Relaxed point defects in LuMg2 (P63/mmc)

Each is one defect in a periodic cell, named by the atoms that it adds and removes. Nearby atoms may have rearranged, and its site needn't be the most stable one. Unless it was free, the lattice is the bulk crystal's, which may come from another functional.

One interstitial H atom (HLu4Mg8), relaxed in r2SCAN with the lattice free:
13
Lattice="2.9974 5.119 0 2.9974 -5.119 0 0 0 -9.6946" pbc="T T T"
Lu 2.997 -1.725 -9.082
Mg 1.543 0.865 -7.301
Mg 4.451 0.865 -7.301
Mg 2.997 3.376 -7.301
Lu 2.997 -1.725 -5.521
Mg 2.997 -5.08 -4.876
Lu 2.997 1.743 -4.28
Mg 2.997 -3.297 -2.454
Mg 1.532 -0.808 -2.454
Mg 4.462 -0.808 -2.454
H 2.997 0.693 -2.454
Lu 2.997 1.743 -0.628
Mg 2.997 -5.08 -0.032
